Relaxed point defects in ZrGe2 (Cmcm)

Each is one defect in a periodic cell, named by the atoms that it adds and removes. Nearby atoms may have rearranged, and its site needn't be the most stable one. Unless it was free, the lattice is the bulk crystal's, which may come from another functional.

One interstitial He atom (Ge36HeZr18), relaxed in r2SCAN with the lattice free:
55
Lattice="5.7358 -7.6498 0 0 15.2995 0 0 0 11.3343" pbc="T T T"
Zr 5.714 -6.013 0.968
Ge 3.806 -3.82 0.968
Ge 1.897 -0.935 0.994
Ge 5.719 -0.856 0.958
Zr 3.815 1.637 0.968
Ge 5.723 3.83 0.968
Ge 3.81 6.794 0.958
Zr 1.897 9.287 0.956
Ge 1.897 3.887 1.056
Ge 1.897 0.89 2.841
Ge 5.715 0.905 2.843
Ge 3.814 8.554 2.843
Ge 5.715 -3.797 2.856
Zr 3.812 -1.611 2.856
Ge 3.814 3.853 2.856
Zr 5.718 6.038 2.856
Zr 1.897 6.064 2.858
Ge 1.897 11.491 2.854
Zr 5.724 -6.004 4.735
Ge 3.803 -3.813 4.735
Ge 1.897 -0.852 4.735
Ge 5.717 -0.838 4.735
Zr 3.806 1.646 4.735
Ge 1.897 3.846 4.735
Ge 5.726 3.836 4.735
Ge 3.813 6.812 4.735
Zr 1.897 9.287 4.735
Ge 5.715 -3.797 6.614
Zr 3.812 -1.611 6.613
Ge 1.897 0.89 6.628
Ge 5.715 0.905 6.626
Ge 3.814 3.853 6.614
Zr 5.718 6.038 6.613
Zr 1.897 6.064 6.611
Ge 3.814 8.554 6.626
Ge 1.897 11.491 6.615
Ge 1.897 3.887 8.414
Zr 5.714 -6.013 8.501
Ge 3.806 -3.82 8.501
Ge 1.897 -0.935 8.476
Ge 5.719 -0.856 8.511
Zr 3.815 1.637 8.501
Ge 5.723 3.83 8.501
Ge 3.81 6.794 8.511
Zr 1.897 9.287 8.513
Ge 5.635 -3.766 10.402
Zr 3.804 -1.619 10.402
Ge 1.897 0.665 10.402
Ge 5.718 0.89 10.402
He 1.897 2.831 10.402
Ge 3.894 3.884 10.402
Zr 1.897 6.04 10.402
Zr 5.725 6.031 10.402
Ge 3.811 8.54 10.402
Ge 1.897 11.486 10.402

One interstitial O atom (Ge48OZr24), relaxed in r2SCAN with the lattice free:
73
Lattice="-11.4705 0 0 -5.7352 7.683 7.5373 22.941 0 -15.0746" pbc="T T T"
Ge 9.545 0.867 -12.256
Ge 17.222 0.867 -12.256
Ge 13.384 0.719 -12.22
Zr 7.649 1.635 -10.372
Zr 11.485 1.63 -10.392
Zr 15.283 1.63 -10.392
Ge 9.566 3.821 -10.375
Ge 13.384 3.821 -10.376
Ge 17.202 3.821 -10.375
Ge 5.729 0.883 -8.498
Ge 9.568 0.883 -8.498
Ge 13.384 0.862 -8.5
Ge 7.649 3.821 -8.484
Ge 11.483 3.823 -8.493
Ge 15.285 3.823 -8.493
Zr 9.568 5.989 -8.496
Zr 13.384 6.01 -8.485
Zr 17.2 5.989 -8.496
Zr 0.005 1.62 -6.605
Zr 3.822 1.62 -6.605
Zr 7.649 1.62 -6.605
Ge 1.913 3.818 -6.605
Ge 5.726 3.809 -6.605
Ge 9.571 3.809 -6.605
Ge 3.82 6.809 -6.605
Ge 7.649 6.76 -6.605
Ge 11.477 6.809 -6.605
Ge -1.902 0.883 -4.711
Ge 1.913 0.862 -4.709
Ge 5.729 0.883 -4.711
Ge 0.012 3.823 -4.716
Ge 3.815 3.823 -4.716
Ge 7.649 3.821 -4.725
Zr 1.913 6.01 -4.724
Zr 5.73 5.989 -4.713
Zr 9.568 5.989 -4.713
Zr -3.822 1.635 -2.837
Zr 0.014 1.63 -2.817
Zr 3.812 1.63 -2.817
Ge -1.905 3.821 -2.834
Ge 1.913 3.821 -2.833
Ge 5.732 3.821 -2.834
Ge 7.649 6.733 -2.821
Ge -0.011 6.8 -2.848
Ge 3.838 6.8 -2.848
Ge 1.913 0.719 -0.989
Ge -5.719 0.867 -0.953
Ge -1.925 0.867 -0.953
Ge -3.822 3.845 -0.951
Ge -0.046 3.868 -0.965
Ge 3.873 3.868 -0.965
Zr 1.913 6.075 -0.993
Zr -1.915 6.045 -0.947
Zr 5.741 6.045 -0.947
Zr -11.542 1.633 0.933
Zr -7.573 1.633 0.933
Zr -3.822 1.645 0.933
O -9.557 2.406 0.933
Ge -5.727 3.85 0.933
Ge -1.917 3.85 0.933
Ge -9.557 4.203 0.933
Ge -7.642 6.834 0.933
Ge -3.822 6.808 0.933
Ge -0.002 6.834 0.933
Ge -3.822 3.845 2.817
Ge -11.516 3.868 2.831
Ge -7.598 3.868 2.831
Zr -5.729 6.045 2.813
Zr -1.915 6.045 2.813
Zr -9.557 6.075 2.859
Ge -3.822 6.733 4.686
Ge -11.481 6.8 4.713
Ge -7.633 6.8 4.713

One interstitial C atom (CGe48Zr24), relaxed in r2SCAN with the lattice free:
73
Lattice="-11.5439 0 0 -5.772 7.6293 7.5343 23.0878 0 -15.0685" pbc="T T T"
Ge 13.463 0.89 -12.378
Ge 9.549 0.85 -12.219
Ge 17.377 0.85 -12.219
Zr 11.544 1.618 -10.412
Zr 15.382 1.618 -10.412
Ge 9.61 3.818 -10.372
Ge 13.463 3.79 -10.385
Ge 17.316 3.818 -10.372
Zr 7.691 1.628 -10.341
Ge 5.761 0.88 -8.491
Ge 9.621 0.88 -8.491
Ge 13.463 0.876 -8.523
Ge 7.691 3.826 -8.48
Ge 11.543 3.812 -8.505
Ge 15.383 3.812 -8.505
Zr 9.613 6.011 -8.489
Zr 13.463 5.977 -8.508
Zr 17.313 6.011 -8.489
Zr 0.006 1.62 -6.61
Zr 3.833 1.62 -6.61
Zr 7.691 1.631 -6.61
Ge 1.919 3.799 -6.61
Ge 5.75 3.805 -6.61
Ge 9.632 3.805 -6.61
Ge 7.691 6.59 -6.61
Ge 3.811 6.767 -6.61
Ge 11.571 6.767 -6.61
Ge -1.923 0.88 -4.728
Ge 1.919 0.876 -4.696
Ge 5.761 0.88 -4.728
Ge -0.001 3.812 -4.714
Ge 3.839 3.812 -4.714
Ge 7.691 3.826 -4.74
Zr 1.919 5.977 -4.711
Zr 5.769 6.011 -4.73
Zr 9.613 6.011 -4.73
Zr -3.853 1.628 -2.879
Zr 0 1.618 -2.807
Zr 3.838 1.618 -2.807
Ge -1.934 3.818 -2.848
Ge 1.919 3.79 -2.834
Ge 5.772 3.818 -2.848
Ge -0.004 6.732 -2.833
Ge 3.842 6.732 -2.833
Ge 7.691 6.715 -2.829
Ge -5.711 0.85 -1
Ge -1.995 0.85 -1
Ge -3.853 3.836 -0.972
Ge -0.063 3.844 -0.977
Ge 3.901 3.844 -0.977
Zr -1.949 6.027 -0.962
Zr 1.919 5.985 -0.963
Zr 5.788 6.027 -0.962
Ge 1.919 0.89 -0.842
Zr -7.478 1.641 0.924
Zr -0.228 1.641 0.924
Zr -3.853 1.656 0.924
C -9.625 1.965 0.924
Ge -9.625 3.906 0.924
Ge -5.738 3.861 0.924
Ge -1.968 3.861 0.924
Ge -7.699 6.765 0.924
Ge -3.853 6.789 0.924
Ge -0.007 6.765 0.924
Ge -11.607 3.844 2.826
Ge -7.643 3.844 2.826
Ge -3.853 3.836 2.821
Zr -9.625 5.985 2.812
Zr -5.756 6.027 2.811
Zr -1.949 6.027 2.811
Ge -11.548 6.732 4.682
Ge -7.701 6.732 4.682
Ge -3.853 6.715 4.678

One interstitial S atom (Ge48SZr24), relaxed in r2SCAN with the lattice free:
73
Lattice="-11.5636 0 0 -5.7818 7.7101 7.5463 23.1272 0 -15.0926" pbc="T T T"
Ge 13.492 0.699 -12.255
Ge 9.554 0.833 -12.225
Ge 17.431 0.833 -12.225
Zr 11.568 1.633 -10.417
Zr 15.417 1.633 -10.417
Ge 9.639 3.841 -10.384
Ge 13.492 3.83 -10.423
Ge 17.346 3.841 -10.384
Zr 7.711 1.644 -10.342
Ge 5.764 0.91 -8.506
Ge 9.657 0.91 -8.506
Ge 13.492 0.866 -8.531
Ge 7.711 3.843 -8.478
Ge 11.579 3.834 -8.516
Ge 15.406 3.834 -8.516
Zr 9.648 6.018 -8.497
Zr 13.492 6.013 -8.512
Zr 17.337 6.018 -8.497
Zr 0.018 1.639 -6.612
Zr 3.84 1.639 -6.612
Zr 7.711 1.636 -6.612
Ge 1.929 3.827 -6.612
Ge 5.763 3.826 -6.612
Ge 9.658 3.826 -6.612
Ge 7.711 6.713 -6.612
Ge 3.814 6.796 -6.612
Ge 11.607 6.796 -6.612
Ge -1.906 0.91 -4.719
Ge 1.929 0.866 -4.694
Ge 5.764 0.91 -4.719
Ge 0.015 3.834 -4.709
Ge 3.842 3.834 -4.709
Ge 7.711 3.843 -4.746
Zr 1.929 6.013 -4.713
Zr 5.774 6.018 -4.727
Zr 9.648 6.018 -4.727
Zr -3.853 1.644 -2.883
Zr 0.004 1.633 -2.808
Zr 3.854 1.633 -2.808
Ge -1.925 3.841 -2.841
Ge 1.929 3.83 -2.802
Ge 5.783 3.841 -2.841
Ge 7.711 6.71 -2.814
Ge -0.027 6.805 -2.843
Ge 3.885 6.805 -2.843
Ge 1.929 0.699 -0.97
Ge -5.696 0.833 -0.999
Ge -2.01 0.833 -0.999
Ge -3.853 3.859 -0.959
Ge -0.079 3.876 -0.971
Ge 3.937 3.876 -0.971
Zr 1.929 6.173 -1.04
Zr -1.944 6.071 -0.945
Zr 5.802 6.071 -0.945
Zr -7.392 1.545 0.934
Zr -0.314 1.545 0.934
Zr -3.853 1.653 0.934
S -9.635 2.385 0.934
Ge -5.761 3.875 0.934
Ge -1.945 3.875 0.934
Ge 1.929 4.512 0.934
Ge -7.69 6.899 0.934
Ge -3.853 6.857 0.934
Ge -0.016 6.899 0.934
Ge -11.643 3.876 2.839
Ge -7.627 3.876 2.839
Ge -3.853 3.859 2.827
Zr -5.762 6.071 2.813
Zr -1.944 6.071 2.813
Zr -9.635 6.173 2.908
Ge -3.853 6.71 4.682
Ge -11.591 6.805 4.711
Ge -7.679 6.805 4.711

One interstitial F atom (FGe48Zr24), relaxed in r2SCAN with the lattice free:
73
Lattice="-11.4895 -0.0004 0 -5.744 7.6847 7.5348 -22.979 -0.0009 -15.0697" pbc="T T T"
Ge -21.06 0.69 -12.212
Ge -28.702 0.849 -12.247
Ge -24.913 0.843 -12.237
Zr -30.646 1.62 -10.382
Zr -26.806 1.623 -10.362
Zr -22.964 1.615 -10.384
Ge -32.545 3.814 -10.382
Ge -28.707 3.807 -10.353
Ge -24.86 3.808 -10.381
Ge -24.878 0.883 -8.496
Ge -21.059 0.851 -8.492
Ge -17.244 0.878 -8.494
Ge -30.655 3.814 -8.493
Ge -26.802 3.809 -8.479
Ge -22.963 3.813 -8.489
Zr -36.376 5.981 -8.488
Zr -32.556 6.004 -8.473
Zr -28.73 5.982 -8.49
Zr -22.969 1.612 -6.598
Zr -19.151 1.614 -6.598
Zr -15.317 1.612 -6.598
Ge -28.727 3.798 -6.598
Ge -24.872 3.798 -6.598
Ge -21.06 3.809 -6.598
Ge -26.81 6.736 -6.598
Ge -34.466 6.787 -6.598
Ge -30.646 6.784 -6.598
Ge -17.244 0.878 -4.702
Ge -13.389 0.884 -4.7
Ge -9.569 0.851 -4.705
Ge -26.802 3.809 -4.718
Ge -22.963 3.813 -4.708
Ge -19.166 3.814 -4.704
Zr -28.73 5.982 -4.706
Zr -24.887 5.981 -4.708
Zr -21.066 6.005 -4.723
Zr -19.157 1.62 -2.815
Zr -15.317 1.623 -2.835
Zr -11.474 1.615 -2.813
Ge -21.055 3.814 -2.815
Ge -17.217 3.807 -2.843
Ge -13.37 3.808 -2.816
Ge -26.807 6.716 -2.813
Ge -30.628 6.782 -2.837
Ge -23.001 6.787 -2.845
Ge -9.571 0.691 -0.985
Ge -13.424 0.843 -0.96
Ge -5.723 0.849 -0.95
Zr -21.084 6.098 -1.013
Ge -19.09 3.831 -0.947
Ge -15.314 3.825 -0.945
Ge -11.514 3.844 -0.929
Zr -24.896 6.026 -0.941
Zr -17.234 6.021 -0.943
Zr -11.632 1.553 0.936
Zr -7.537 1.58 0.936
Zr -3.818 1.612 0.936
F -9.622 2.449 0.936
Ge -17.189 3.823 0.936
Ge -13.392 3.825 0.936
Ge -9.327 4.356 0.936
Ge -22.988 6.832 0.936
Ge -19.15 6.85 0.936
Ge -15.321 6.787 0.936
Ge -15.314 3.825 2.818
Ge -11.514 3.844 2.802
Ge -7.6 3.831 2.82
Zr -17.234 6.021 2.816
Zr -13.406 6.026 2.814
Zr -9.595 6.098 2.886
Ge -15.318 6.716 4.686
Ge -19.138 6.783 4.71
Ge -11.512 6.788 4.718
